Relaxed structures from a DFT study of interstitial H in amorphous In-Ga-Zn oxide (In:Ga:Zn = 2:2:1)

They can include metastable forms and reference structures, such as a clean host or a free molecule. Learned potentials proposed many of the starting structures, and made any amorphous part.

A periodic cell (Ga28HIn28O98Zn14, charge +1), relaxed in r2SCAN:
169
Lattice="13.0333 0 0 0 13.0333 0 0 0 13.0333" pbc="T T T"
O 0.557 0.327 0.059
O 11.197 2.571 0.149
O 10.434 5.573 0.217
Ga 4.388 0.23 0.347
O 1.827 6.505 0.307
O 5.413 9.688 0.317
O 8.066 11.361 0.282
In 11.704 12.376 0.382
O 2.53 3.417 0.481
Zn 3.453 10.292 0.725
In 6.831 2.545 0.818
O 6.177 0.515 0.922
Zn 12.718 9.381 1.081
In 8.734 5.784 1.315
Ga 6.689 10.655 1.256
In 5.881 7.868 1.432
O 11.863 7.646 1.535
O 3.306 1.135 1.587
Ga 3.16 6.602 1.621
O 12.812 11.151 1.758
Ga 11.425 2.183 1.935
O 4.168 5.079 1.933
In 1.424 0.247 2.035
O 10.75 0.416 1.959
Ga 3.51 3.083 1.98
O 7.484 4.212 2.045
O 0.245 2.137 2.125
O 3.85 8.241 2.126
O 7.471 9.182 2.117
O 2.599 11.304 2.258
O 5.426 11.451 2.331
O 5.333 2.779 2.513
O 12.666 5.033 2.749
O 0.96 8.85 2.707
Ga 5.796 4.829 2.842
Ga 0.181 6.893 2.816
O 10.304 3.313 2.861
In 6.467 0.108 3.002
O 8.173 1.276 3.03
O 9.685 6.265 3.041
O 1.976 6.385 3.072
O 6.272 6.664 3.067
Ga 1.005 10.693 3.174
Ga 9.49 12.967 3.227
Zn 10.687 7.906 3.279
O 8.125 11.696 3.319
Ga 10.97 4.961 3.39
Zn 8.469 3.105 3.463
Ga 8.32 9.858 3.638
O 2.733 3.209 3.696
O 10.136 9.654 3.692
Zn 0.54 3.454 3.8
Zn 2.62 8.369 3.764
In 3.934 11.392 3.908
O 0.786 12.485 3.882
Zn 4.518 2.443 4.432
O 12.248 7.368 4.362
O 4.982 0.177 4.469
O 5.181 4.508 4.576
In 2.945 5.18 4.592
O 2.198 10.25 4.707
O 10.533 12.646 4.728
Zn 12.46 0.327 4.862
O 12.486 2.259 4.918
In 5.747 7.733 4.945
O 5.023 9.889 4.867
H 5.967 10.137 4.923
O 3.563 7.207 5.092
O 7.492 9.177 5.135
Zn 11 10.651 5.078
O 7.999 3.72 5.205
O 10.886 4.928 5.236
O 0.862 4.842 5.393
Ga 6.49 4.545 5.915
Ga 9.507 4.191 6.135
In 12.363 6.236 6.06
O 6.804 6.353 6.051
O 5.199 2.333 6.21
O 12.611 10.173 6.176
Ga 1.425 10.441 6.423
In 5.755 0.363 6.518
O 3.203 4.707 6.638
O 7.807 0.683 6.687
Ga 12.039 2.391 6.686
O 9.796 10.835 6.758
In 9.801 12.963 6.813
O 11.87 0.505 6.92
O 5.208 8.225 7.044
O 4.264 12.014 6.995
In 8.259 9.286 7.093
O 10.296 2.855 7.19
Ga 1.419 4.603 7.224
In 3.086 7.403 7.176
O 10.075 8.184 7.183
O 2.602 9.424 7.449
O 1.408 12.032 7.367
O 8.855 5.14 7.544
O 1.102 6.511 7.533
O 6.003 4.513 7.746
In 4.728 10.098 7.731
In 4.115 3.207 7.773
O 0.166 3.284 7.787
In 11.353 9.746 7.831
O 2.733 1.642 8.012
O 11.505 5.96 7.978
Ga 2.908 12.861 7.998
In 6.188 6.672 8.098
Ga 9.676 6.685 8.219
O 6.857 10.458 8.158
Zn 12.848 12.628 8.386
Ga 7.738 1.16 8.547
O 5.956 0.704 8.713
O 7.951 7.65 8.665
O 9.348 0.389 8.848
O 4.151 6.63 8.859
In 9.727 3.881 9.049
O 2.173 4.295 9.023
O 11.652 11.319 9.231
O 7.887 2.852 9.315
O 12.225 8.656 9.349
In 1.262 2.422 9.448
In 12.85 6.715 9.412
Ga 6.472 3.973 9.498
O 4.849 3.215 9.729
O 4.567 9.76 9.816
O 3.452 12.425 9.752
O 0.385 0.638 9.858
Ga 2.989 5.707 9.878
O 9.642 5.878 9.968
Ga 7.227 10.476 9.975
Zn 10.148 12.239 10.103
Ga 5.149 0.002 10.236
O 9.048 10.617 10.279
O 6.573 5.608 10.435
O 1.704 6.959 10.4
Zn 2.914 10.393 10.433
O 10.548 3.021 10.695
In 12.428 10.062 10.845
O 1.2 10.98 10.781
In 8.274 7.104 10.939
O 6.528 11.969 10.873
O 7.094 8.91 11.094
O 2.251 1.907 11.279
In 1.777 12.889 11.33
O 12.182 6.233 11.357
O 3.418 4.978 11.491
In 5.026 8.692 11.524
In 4.017 2.923 11.61
O 10.463 0.05 11.826
O 4.971 1.061 11.759
O 0.484 3.868 11.893
Ga 9.985 1.792 11.992
In 11.505 4.357 11.978
Ga 1.642 7.848 12.023
O 2.973 9.097 12.147
Ga 5.861 5.545 12.208
O 9.774 8.054 12.193
O 13.019 8.573 12.33
In 9.23 10.025 12.263
Zn 7.444 12.954 12.345
O 8.215 1.714 12.503
Ga 1.877 4.849 12.537
O 11.243 10.542 12.531
O 5.715 3.782 12.614
O 3.374 11.96 12.627
Ga 11.364 7.201 12.742
O 4.835 6.968 12.752
Zn 0.85 2.294 13.008
O 7.377 6.47 12.968

A periodic cell (Ga28HIn28O98Zn14, charge +1), relaxed in HSE06:
169
Lattice="13.0333 0 0 0 13.0333 0 0 0 13.0333" pbc="T T T"
Zn 0.816 2.33 0.032
O 0.553 0.354 0.07
O 11.204 2.584 0.141
O 10.524 5.575 0.232
O 1.851 6.489 0.294
O 5.423 9.658 0.345
O 8.084 11.324 0.272
Ga 4.402 0.192 0.366
In 11.707 12.383 0.378
O 2.567 3.4 0.467
In 6.815 2.569 0.781
Zn 3.464 10.274 0.758
O 6.196 0.57 0.918
Zn 12.739 9.388 1.082
In 8.784 5.714 1.255
Ga 6.705 10.65 1.252
O 11.87 7.661 1.532
In 5.792 7.917 1.546
O 3.299 1.103 1.591
Ga 3.111 6.585 1.659
O 12.82 11.168 1.741
Ga 11.406 2.184 1.923
In 1.413 0.244 2.033
O 10.739 0.416 1.955
Ga 3.502 3.06 1.984
O 7.463 4.213 2.023
O 4.132 5.085 1.98
O 0.227 2.137 2.127
O 3.776 8.238 2.128
O 7.417 9.188 2.172
O 5.375 11.533 2.178
O 2.585 11.301 2.253
O 5.314 2.789 2.526
O 0.928 8.873 2.747
O 10.287 3.325 2.834
Ga 5.777 4.828 2.842
O 12.651 5.042 2.763
Ga 0.144 6.903 2.828
In 6.472 0.103 2.984
O 9.665 6.253 2.993
O 8.171 1.259 3.085
O 1.935 6.404 3.101
O 6.229 6.66 3.095
Ga 0.998 10.709 3.179
Ga 9.482 12.955 3.228
Zn 10.656 7.902 3.253
O 8.11 11.687 3.273
Zn 8.453 3.1 3.449
Ga 10.953 4.966 3.377
O 2.724 3.225 3.692
O 10.095 9.633 3.719
Ga 8.288 9.865 3.679
Zn 0.513 3.459 3.807
Zn 2.588 8.375 3.797
In 3.951 11.355 3.847
O 0.766 12.493 3.865
O 12.208 7.368 4.363
Zn 4.522 2.537 4.455
O 5.059 9.738 4.525
O 5.073 13.022 4.497
O 5.218 4.514 4.6
In 2.907 5.181 4.602
O 2.21 10.275 4.712
O 10.517 12.62 4.724
Zn 12.432 0.331 4.848
H 5.938 10.046 4.814
O 12.457 2.26 4.916
In 5.718 7.728 4.968
O 3.533 7.178 5.121
Zn 10.977 10.624 5.098
O 8.019 3.752 5.194
O 10.881 4.939 5.217
O 7.466 9.244 5.2
O 0.846 4.851 5.393
Ga 6.548 4.62 5.904
In 12.364 6.231 6.04
Ga 9.527 4.193 6.131
O 6.813 6.417 6.077
O 5.144 2.2 6.192
O 12.612 10.177 6.19
Ga 1.427 10.459 6.427
In 5.77 0.276 6.519
O 3.174 4.58 6.598
O 7.808 0.646 6.689
Ga 12.03 2.383 6.686
O 9.799 10.842 6.787
In 9.795 12.946 6.816
O 11.846 0.506 6.911
O 5.176 8.28 7.048
In 8.239 9.317 7.14
O 4.285 11.956 7.056
O 10.307 2.882 7.203
Ga 1.417 4.593 7.22
In 3.052 7.449 7.177
O 10.046 8.234 7.244
O 1.415 12.044 7.369
O 8.86 5.147 7.523
O 1.118 6.505 7.516
O 2.592 9.442 7.456
In 4.128 3.142 7.728
O 5.982 4.514 7.69
O 0.171 3.269 7.763
In 11.364 9.759 7.849
O 11.518 6.023 7.943
In 4.698 10.086 7.893
O 2.736 1.612 8.017
Ga 2.923 12.835 8.017
In 6.152 6.697 8.107
Ga 9.668 6.691 8.198
O 6.84 10.446 8.224
Zn 12.846 12.636 8.371
Ga 7.741 1.154 8.534
O 5.973 0.685 8.716
O 7.922 7.639 8.668
O 9.353 0.398 8.841
O 4.119 6.619 8.806
In 9.696 3.887 9.046
O 2.131 4.307 9.021
O 11.67 11.322 9.242
O 7.867 2.86 9.272
O 12.287 8.692 9.342
In 1.276 2.417 9.404
Ga 6.446 3.975 9.436
In 12.861 6.745 9.386
O 4.838 3.193 9.683
O 0.36 0.669 9.839
O 3.469 12.447 9.777
Ga 2.974 5.704 9.853
O 9.645 5.876 9.93
O 4.602 9.788 9.947
Ga 7.218 10.487 10.033
Zn 10.162 12.253 10.103
Ga 5.165 0.029 10.253
O 9.04 10.646 10.297
O 6.527 5.606 10.351
O 1.708 6.961 10.393
O 10.522 3.053 10.698
In 12.488 10.081 10.842
Zn 3.048 10.558 10.759
In 8.314 7.11 10.911
O 1.23 11.022 10.886
O 6.533 11.996 10.91
O 7.129 8.9 11.12
O 2.236 1.943 11.243
O 12.173 6.242 11.304
In 1.722 12.961 11.321
O 3.425 4.983 11.462
In 4.014 2.925 11.573
In 5.079 8.642 11.578
O 10.47 0.07 11.833
O 4.934 1.066 11.779
In 11.52 4.372 11.949
Ga 9.994 1.81 11.992
O 0.48 3.894 11.956
Ga 1.656 7.836 12.015
Ga 5.945 5.521 12.163
O 9.815 8.063 12.17
O 3.013 9.042 12.205
In 9.277 10.024 12.247
O 0.007 8.567 12.331
Zn 7.483 12.956 12.378
O 8.231 1.732 12.513
Ga 1.913 4.836 12.532
O 11.274 10.565 12.5
O 5.7 3.778 12.585
O 3.396 11.924 12.598
Ga 11.401 7.211 12.72
O 7.547 6.288 12.792
O 4.981 6.942 12.806

A periodic cell (Ga28In28O98Zn14), relaxed in r2SCAN:
168
Lattice="13.0333 0 0 0 13.0333 0 0 0 13.0333" pbc="T T T"
O 0.61 0.289 0.072
O 11.168 2.588 0.213
O 10.428 5.599 0.268
O 5.412 9.725 0.332
O 8.065 11.398 0.297
Ga 4.391 0.282 0.403
O 1.808 6.509 0.37
In 11.742 12.399 0.42
O 2.519 3.424 0.527
Zn 3.438 10.312 0.79
In 6.819 2.586 0.856
O 6.174 0.544 0.98
Zn 12.757 9.384 1.157
Ga 6.707 10.651 1.27
In 8.719 5.83 1.362
In 5.867 7.885 1.409
O 3.31 1.178 1.645
O 11.872 7.657 1.595
Ga 3.139 6.633 1.69
O 12.89 11.171 1.783
O 4.174 5.116 1.921
O 10.779 0.417 2.004
Ga 11.452 2.189 1.989
Ga 3.499 3.131 2.028
In 1.458 0.223 2.077
O 7.489 4.24 2.088
O 7.509 9.181 2.108
O 0.264 2.116 2.174
O 3.86 8.255 2.201
O 2.669 11.302 2.39
O 5.488 11.415 2.405
O 5.327 2.837 2.534
O 12.674 5.04 2.813
O 0.975 8.856 2.765
O 10.326 3.309 2.93
Ga 5.784 4.893 2.874
Ga 0.185 6.905 2.884
In 6.511 0.082 3.043
O 8.199 1.284 3.088
O 9.695 6.274 3.086
O 1.977 6.39 3.145
O 6.267 6.715 3.079
Zn 10.684 7.921 3.337
Ga 1.046 10.703 3.254
Ga 9.52 12.978 3.274
Ga 10.974 4.967 3.445
O 8.171 11.7 3.353
Zn 8.472 3.123 3.497
O 2.729 3.259 3.746
O 10.163 9.69 3.696
Ga 8.323 9.857 3.659
Zn 0.561 3.459 3.851
Zn 2.627 8.383 3.861
O 0.783 12.493 3.934
In 4.061 11.289 4.029
Zn 4.542 2.448 4.436
O 12.245 7.38 4.424
O 5.021 0.216 4.481
O 5.164 4.541 4.605
In 2.939 5.21 4.698
O 2.154 10.225 4.81
O 10.553 12.662 4.781
Zn 12.47 0.347 4.91
O 12.499 2.276 4.978
In 5.758 7.905 5.008
O 7.634 9.045 5.136
Zn 11.003 10.653 5.116
O 7.995 3.768 5.233
O 3.519 7.231 5.203
O 5.003 9.937 5.208
O 10.88 4.951 5.293
O 0.849 4.855 5.481
Ga 6.489 4.625 5.923
In 12.353 6.256 6.131
O 6.775 6.42 6.077
O 5.194 2.354 6.225
Ga 9.497 4.21 6.185
O 12.596 10.204 6.25
In 5.793 0.404 6.511
Ga 1.397 10.482 6.493
O 7.838 0.726 6.722
Ga 12.036 2.407 6.743
O 3.178 4.704 6.735
O 9.819 10.84 6.799
In 9.81 12.965 6.86
O 11.87 0.523 6.984
O 4.253 12.125 7
O 5.17 8.178 7.15
In 8.311 9.265 7.083
O 10.29 2.876 7.239
O 10.139 8.171 7.22
Ga 1.396 4.618 7.319
In 3.09 7.461 7.291
O 1.41 12.079 7.427
In 4.887 10.171 7.462
O 8.858 5.166 7.598
O 1.096 6.553 7.599
O 2.533 9.508 7.656
In 4.146 3.218 7.796
O 6.026 4.524 7.763
O 0.15 3.277 7.866
In 11.356 9.762 7.902
Ga 2.914 12.95 8.005
O 2.708 1.719 8.062
O 11.514 5.932 8.061
O 6.936 10.49 8.124
In 6.199 6.678 8.161
Ga 9.692 6.704 8.282
Zn 12.844 12.66 8.455
Ga 7.749 1.183 8.586
O 5.965 0.738 8.736
O 7.978 7.679 8.685
O 9.347 0.39 8.896
O 4.145 6.601 8.93
In 9.745 3.917 9.104
O 2.064 4.354 9.142
O 11.658 11.336 9.294
O 7.903 2.872 9.36
O 12.211 8.654 9.417
Ga 6.484 3.991 9.522
In 12.864 6.717 9.482
In 1.253 2.436 9.55
O 4.562 9.782 9.662
Zn 2.728 10.244 9.658
O 3.453 12.458 9.739
O 4.845 3.26 9.757
O 0.43 0.615 9.942
Ga 2.971 5.727 9.958
O 9.634 5.914 10.033
Ga 7.228 10.464 9.96
Zn 10.144 12.247 10.161
Ga 5.151 13.022 10.242
O 9.049 10.615 10.308
O 6.582 5.633 10.438
O 1.72 7.03 10.459
O 1.285 10.881 10.647
O 10.546 3.044 10.755
In 12.468 10.074 10.895
O 6.532 11.962 10.87
In 8.25 7.153 10.981
O 7.029 8.929 11.082
O 2.297 1.856 11.341
In 1.879 12.77 11.335
O 12.204 6.231 11.43
In 4.909 8.858 11.488
In 4.037 2.927 11.64
O 3.407 4.978 11.558
O 5.007 1.056 11.782
O 10.473 0.075 11.873
O 0.492 3.841 11.925
Ga 9.97 1.808 12.046
In 11.515 4.361 12.057
Ga 1.653 7.887 12.101
Ga 5.831 5.596 12.205
O 9.77 8.085 12.245
O 2.948 9.121 12.293
In 9.249 10.065 12.299
O 13.007 8.585 12.392
Zn 7.397 12.979 12.362
O 8.196 1.729 12.541
O 5.732 3.819 12.613
Ga 1.861 4.854 12.599
O 11.264 10.58 12.556
O 4.842 7.05 12.694
O 3.37 12.005 12.741
Ga 11.367 7.223 12.795
Zn 0.935 2.233 12.985
O 7.369 6.485 12.994

A periodic cell (Ga28HIn28O98Zn14, charge -1), relaxed in r2SCAN:
169
Lattice="13.0333 0 0 0 13.0333 0 0 0 13.0333" pbc="T T T"
O 0.605 0.3 0.16
Zn 0.786 2.28 0.154
O 11.187 2.534 0.188
O 1.791 6.379 0.301
O 8.108 11.334 0.267
O 10.472 5.583 0.42
Ga 4.538 0.063 0.462
In 6.964 2.614 0.52
O 2.538 3.33 0.535
O 5.45 9.779 0.543
In 11.75 12.314 0.453
O 6.396 0.645 0.825
Zn 3.435 10.261 0.821
Zn 12.82 9.332 1.125
In 8.568 5.906 1.373
Ga 6.803 10.844 1.479
O 3.388 1.053 1.627
Ga 3.104 6.366 1.623
O 11.919 7.666 1.625
O 12.839 11.069 1.803
O 7.618 4.032 1.915
O 4.183 4.913 1.923
O 3.636 8.066 1.912
In 5.691 8.095 1.863
O 10.704 0.361 1.989
Ga 11.404 2.114 1.977
Ga 3.578 2.985 2.04
O 5.286 11.87 2.037
In 1.501 0.2 2.147
O 0.229 2.087 2.178
O 7.447 9.229 2.257
O 2.59 11.247 2.313
O 5.436 2.672 2.437
O 6.665 6.385 2.447
Ga 5.881 4.674 2.714
O 12.687 5.071 2.787
O 1.049 8.796 2.837
O 10.371 3.283 2.925
Ga 0.258 6.915 2.936
In 6.247 0.591 2.973
O 2.027 6.26 3.146
O 9.679 6.297 3.062
O 8.052 11.636 3.075
Ga 9.391 12.903 3.231
O 8.176 1.256 3.283
Ga 10.958 4.991 3.33
Zn 10.692 7.925 3.325
Ga 1.026 10.64 3.273
Zn 8.513 3.101 3.429
O 2.667 3.173 3.719
Zn 0.517 3.51 3.825
Zn 2.843 8.399 3.758
O 4.848 9.34 3.808
Ga 8.26 9.914 3.783
O 10.071 9.627 3.855
In 4.077 11.316 3.882
O 0.63 12.404 3.894
H 2.954 0.241 4.334
O 12.26 7.419 4.422
O 5.252 4.74 4.475
O 5.576 12.574 4.618
In 3.061 5.139 4.67
Zn 12.354 0.311 4.849
Zn 3.458 1.693 4.751
O 2.267 10.316 4.804
O 10.431 12.602 4.755
O 12.492 2.235 4.913
O 8.008 3.915 5.106
O 10.91 4.942 5.205
O 3.538 7.207 5.245
In 5.662 8.132 5.241
Zn 10.996 10.657 5.163
O 7.424 9.398 5.332
O 0.865 4.847 5.425
Ga 6.537 4.814 5.784
O 4.838 1.972 6.014
Ga 9.512 4.241 6.098
In 12.375 6.234 6.069
O 6.733 6.61 6.113
O 12.629 10.217 6.23
In 5.852 0.223 6.548
Ga 1.445 10.543 6.468
Ga 12.007 2.393 6.661
O 3.147 4.511 6.679
O 7.84 0.786 6.783
O 11.825 0.514 6.932
O 9.823 10.882 6.887
In 9.777 12.998 6.867
O 4.255 12.009 7.105
O 10.266 2.888 7.162
In 2.959 7.542 7.248
O 10.088 8.236 7.206
O 5.118 8.435 7.241
In 8.273 9.388 7.236
Ga 1.383 4.599 7.256
O 1.393 12.141 7.39
O 8.846 5.198 7.503
O 1.067 6.556 7.523
O 6.003 4.459 7.557
O 2.541 9.541 7.603
In 4.218 3.059 7.654
O 0.126 3.252 7.764
In 11.408 9.743 7.893
O 11.516 5.947 7.983
O 2.682 1.688 8.085
In 4.638 10.229 8.101
Ga 2.904 12.915 8.055
In 6.122 6.741 8.183
Ga 9.699 6.717 8.182
O 6.836 10.544 8.286
Zn 12.833 12.677 8.415
Ga 7.765 1.212 8.637
O 5.964 0.784 8.75
O 7.952 7.707 8.69
O 4.066 6.568 8.765
O 9.37 0.424 8.944
In 9.768 3.934 9.032
O 1.825 4.471 9.145
O 7.9 2.941 9.305
O 11.729 11.305 9.279
Ga 6.441 4.017 9.357
O 12.208 8.616 9.424
In 1.188 2.485 9.486
In 12.86 6.666 9.467
O 4.803 3.285 9.641
O 3.496 12.439 9.783
O 0.323 0.688 9.905
Ga 2.944 5.716 9.888
O 9.709 5.909 9.913
O 4.677 9.84 10.123
Ga 7.25 10.511 10.082
Zn 10.207 12.209 10.129
O 6.478 5.693 10.184
Ga 5.178 0.05 10.284
O 9.091 10.615 10.299
O 1.732 7.047 10.405
O 10.642 3.072 10.669
In 8.385 7.145 10.895
In 12.516 10.035 10.899
Zn 3.079 10.569 10.91
O 1.249 11.025 10.902
O 6.578 12.038 10.904
O 2.259 1.945 11.233
O 7.217 8.954 11.218
O 12.193 6.213 11.432
In 1.738 12.972 11.369
O 3.364 4.943 11.482
In 4.035 2.905 11.574
O 10.619 0.028 11.827
O 4.936 1.042 11.822
In 5.173 8.72 11.783
Ga 10.12 1.761 11.894
O 0.413 3.777 11.988
In 11.456 4.376 12.103
Ga 5.993 5.577 12.075
Ga 1.704 7.799 12.085
O 9.841 8.035 12.247
O 8.325 1.705 12.25
O 3.033 9.039 12.285
In 9.263 9.988 12.291
Zn 7.587 12.938 12.348
O 5.756 3.808 12.414
O 0.061 8.549 12.389
Ga 1.853 4.722 12.54
O 7.716 6.035 12.544
O 11.277 10.517 12.543
O 3.414 11.905 12.611
O 5.064 6.945 12.802
Ga 11.392 7.167 12.862

A periodic cell (Ga28HIn28O98Zn14, charge -1), relaxed in HSE06:
169
Lattice="13.0333 0 0 0 13.0333 0 0 0 13.0333" pbc="T T T"
O 0.607 0.311 0.174
Zn 0.772 2.306 0.193
O 11.163 2.559 0.199
O 1.84 6.378 0.303
O 8.087 11.284 0.285
O 10.484 5.58 0.388
Ga 4.537 0.08 0.464
In 6.967 2.594 0.466
O 2.545 3.316 0.535
O 5.454 9.75 0.524
In 11.767 12.308 0.469
O 6.391 0.65 0.823
Zn 3.479 10.303 0.831
Zn 12.866 9.297 1.136
In 8.601 5.805 1.341
Ga 6.772 10.809 1.501
O 3.388 1.053 1.639
O 11.929 7.649 1.618
Ga 3.097 6.344 1.673
In 5.766 7.961 1.675
O 12.812 11.034 1.81
O 7.643 3.951 1.883
O 4.189 4.892 1.9
O 10.7 0.352 1.989
Ga 11.389 2.11 1.976
Ga 3.578 2.985 2.042
O 3.761 7.979 1.999
O 5.283 11.869 2.029
In 1.507 0.223 2.147
O 0.21 2.093 2.183
O 7.358 9.2 2.311
O 2.584 11.269 2.314
O 5.432 2.659 2.44
O 6.712 6.295 2.353
Ga 5.885 4.625 2.685
O 12.678 5.074 2.812
O 1.088 8.788 2.821
In 6.252 0.591 2.956
O 10.374 3.268 2.951
O 9.686 6.267 3.026
Ga 0.263 6.913 2.954
O 8.064 11.598 3.072
O 2.013 6.226 3.161
Ga 9.392 12.873 3.236
O 8.175 1.217 3.308
Zn 10.69 7.896 3.314
Ga 1.019 10.657 3.26
Zn 8.512 3.064 3.44
Ga 10.957 4.977 3.352
O 2.673 3.177 3.722
Zn 0.516 3.521 3.843
Zn 2.883 8.454 3.776
Ga 8.238 9.886 3.795
O 0.603 12.44 3.845
O 10.039 9.58 3.874
In 4.026 11.39 3.917
O 4.721 9.444 3.96
H 2.941 0.239 4.351
O 5.259 4.744 4.444
O 12.266 7.424 4.429
O 5.547 12.641 4.607
In 3.071 5.148 4.676
Zn 12.339 0.333 4.838
Zn 3.474 1.71 4.762
O 2.182 10.372 4.807
O 10.433 12.581 4.758
O 12.492 2.25 4.938
O 8.012 3.93 5.103
O 10.897 4.968 5.219
Zn 10.96 10.627 5.176
O 3.52 7.199 5.266
In 5.625 8.182 5.25
O 0.857 4.862 5.444
O 7.406 9.403 5.351
Ga 6.533 4.838 5.755
O 4.844 1.977 6.039
Ga 9.507 4.255 6.106
In 12.382 6.236 6.069
O 6.689 6.634 6.081
O 12.595 10.22 6.263
In 5.857 0.238 6.546
Ga 1.41 10.543 6.481
Ga 12.004 2.403 6.682
O 3.139 4.488 6.653
O 7.847 0.766 6.782
O 11.805 0.529 6.94
O 9.8 10.882 6.9
In 9.776 12.978 6.87
O 4.276 12.014 7.119
O 10.278 2.931 7.185
O 10.066 8.271 7.246
In 8.252 9.388 7.241
Ga 1.388 4.606 7.26
In 2.952 7.55 7.253
O 5.109 8.44 7.255
O 1.395 12.133 7.411
O 5.997 4.482 7.529
O 8.842 5.211 7.502
In 4.204 3.071 7.65
O 1.079 6.548 7.55
O 2.537 9.54 7.578
O 0.133 3.261 7.774
In 11.386 9.762 7.917
O 11.522 6.008 7.973
O 2.693 1.674 8.059
In 4.635 10.229 8.096
Ga 2.913 12.904 8.057
In 6.111 6.744 8.159
Ga 9.689 6.727 8.175
O 6.834 10.528 8.304
Zn 12.83 12.686 8.416
Ga 7.776 1.205 8.63
O 7.929 7.699 8.678
O 5.992 0.75 8.759
O 4.06 6.568 8.755
O 9.373 0.413 8.935
In 9.751 3.949 9.041
O 1.895 4.43 9.121
O 7.901 2.942 9.271
Ga 6.448 4.019 9.308
O 11.731 11.314 9.29
In 1.223 2.468 9.449
O 12.234 8.653 9.428
In 12.851 6.708 9.466
O 4.832 3.257 9.613
O 3.493 12.461 9.791
O 0.332 0.706 9.899
Ga 2.942 5.716 9.88
O 9.698 5.924 9.897
O 4.608 9.836 10.101
Ga 7.269 10.519 10.087
Zn 10.226 12.233 10.149
O 6.48 5.676 10.153
Ga 5.181 0.047 10.288
O 9.093 10.647 10.335
O 1.725 7.024 10.421
O 10.612 3.096 10.683
In 8.392 7.16 10.887
In 12.529 10.052 10.909
Zn 3.061 10.599 10.943
O 1.236 11.062 10.949
O 6.552 12.011 10.924
O 2.272 1.962 11.209
O 7.206 8.947 11.185
O 12.172 6.224 11.408
In 1.723 13.007 11.374
In 4.05 2.907 11.535
O 3.378 4.936 11.466
In 5.163 8.753 11.736
O 10.656 0.049 11.845
O 4.94 1.053 11.821
Ga 10.122 1.768 11.906
O 0.42 3.804 12.032
Ga 6.035 5.562 12.029
In 11.473 4.381 12.088
Ga 1.719 7.796 12.093
O 8.325 1.664 12.233
O 9.843 8.051 12.237
O 3.041 9.039 12.313
In 9.288 10 12.3
O 5.76 3.807 12.401
O 0.076 8.55 12.383
Zn 7.578 12.896 12.367
Ga 1.889 4.718 12.548
O 7.751 6.012 12.512
O 11.284 10.54 12.526
O 3.42 11.925 12.612
O 5.144 6.969 12.733
Ga 11.389 7.169 12.851
